Relaxed surfaces of PtGa (P63/mmc)

Miller indices refer to the conventional cell with roughly a = 3.8 Å, c = 5.5 Å. A slab's termination, or an adsorbate's site, needn't be the most stable one. Unless it was free, the lattice is the bulk crystal's, which may come from another functional.

A (11-20) slab (10 Ga and 10 Pt atoms), relaxed in RPBE:
20
Lattice="5.5504 0 0 0 6.6698 0 0 0 21.9216" pbc="T T F"
Pt 0 3.335 7.093
Pt 2.775 3.335 7.093
Ga 1.388 1.277 7.367
Ga 4.163 5.392 7.367
Ga 4.163 2.263 8.97
Ga 1.388 4.407 8.97
Pt 0 0 9.063
Pt 2.775 0 9.063
Ga 1.388 1.136 10.961
Pt 0 3.335 10.961
Pt 2.775 3.335 10.961
Ga 4.163 5.534 10.961
Pt 0 0 12.859
Pt 2.775 0 12.859
Ga 4.163 2.263 12.951
Ga 1.388 4.407 12.951
Ga 1.388 1.277 14.554
Ga 4.163 5.392 14.554
Pt 0 3.335 14.829
Pt 2.775 3.335 14.829

A (11-20) slab with S added as an adsorbate (20 Ga, 20 Pt and 1 S atoms), relaxed in RPBE with the first 24 atoms held:
41
Lattice="5.5504 6.6698 0 -5.5504 6.6698 0 0 0 21.9216" pbc="T T F"
Pt -2.775 3.335 5.843
Pt 0 3.335 5.843
Pt 2.775 3.335 5.843
Pt 0 10.005 5.843
Ga -1.388 5.392 6.117
Ga 4.163 5.392 6.117
Ga -4.163 7.947 6.117
Ga 1.388 7.947 6.117
Ga -1.388 2.263 7.72
Ga 1.388 4.407 7.72
Ga -1.388 8.932 7.72
Ga 1.388 11.077 7.72
Pt 0 0 7.813
Pt -2.775 6.67 7.813
Pt 0 6.67 7.813
Pt 2.775 6.67 7.813
Pt -2.775 3.335 9.711
Pt 0 3.335 9.711
Pt 2.775 3.335 9.711
Ga -1.388 5.534 9.711
Ga 4.163 5.534 9.711
Ga -4.163 7.806 9.711
Ga 1.388 7.806 9.711
Pt 0 10.005 9.711
Pt -2.769 6.662 11.626
Pt 0.012 6.664 11.617
Pt 2.763 6.664 11.617
Pt 5.544 6.662 11.626
Ga -1.369 2.252 11.693
Ga -1.406 8.922 11.693
Ga 1.388 11.065 11.681
Ga 1.388 4.31 11.819
Ga -1.341 5.304 13.226
Ga 4.116 5.304 13.226
Ga -4.163 7.693 13.43
Ga 1.388 7.892 13.35
Pt 0.02 9.977 13.553
Pt 2.755 9.977 13.553
Pt -0.071 3.225 13.747
Pt -2.704 9.894 13.747
S 1.388 2.232 15.378

A (11-20) slab with S added as an adsorbate (20 Ga, 20 Pt and 1 S atoms), relaxed in RPBE with the first 24 atoms held:
41
Lattice="5.5504 6.6698 0 -5.5504 6.6698 0 0 0 21.9216" pbc="T T F"
Pt -2.775 3.335 5.843
Pt 0 3.335 5.843
Pt 2.775 3.335 5.843
Pt 0 10.005 5.843
Ga -1.388 5.392 6.117
Ga 4.163 5.392 6.117
Ga -4.163 7.947 6.117
Ga 1.388 7.947 6.117
Ga -1.388 2.263 7.72
Ga 1.388 4.407 7.72
Ga -1.388 8.932 7.72
Ga 1.388 11.077 7.72
Pt 0 0 7.813
Pt -2.775 6.67 7.813
Pt 0 6.67 7.813
Pt 2.775 6.67 7.813
Pt -2.775 3.335 9.711
Pt 0 3.335 9.711
Pt 2.775 3.335 9.711
Ga -1.388 5.534 9.711
Ga 4.163 5.534 9.711
Ga -4.163 7.806 9.711
Ga 1.388 7.806 9.711
Pt 0 10.005 9.711
Pt -2.773 6.669 11.542
Pt 2.778 6.671 11.6
Pt 0.026 0.069 11.669
Ga -1.389 2.282 11.693
Ga 1.394 4.385 11.697
Pt -0.023 6.595 11.675
Ga -1.382 8.899 11.694
Ga 1.387 11.107 11.697
Ga 4.165 5.391 13.279
Ga 1.387 7.944 13.283
Pt -2.765 3.329 13.54
Pt -0.001 3.337 13.531
Pt 2.769 3.333 13.541
Pt 0 10.004 13.542
Ga -1.503 5.538 13.568
Ga -4.058 7.806 13.559
S -2.77 6.688 15.138
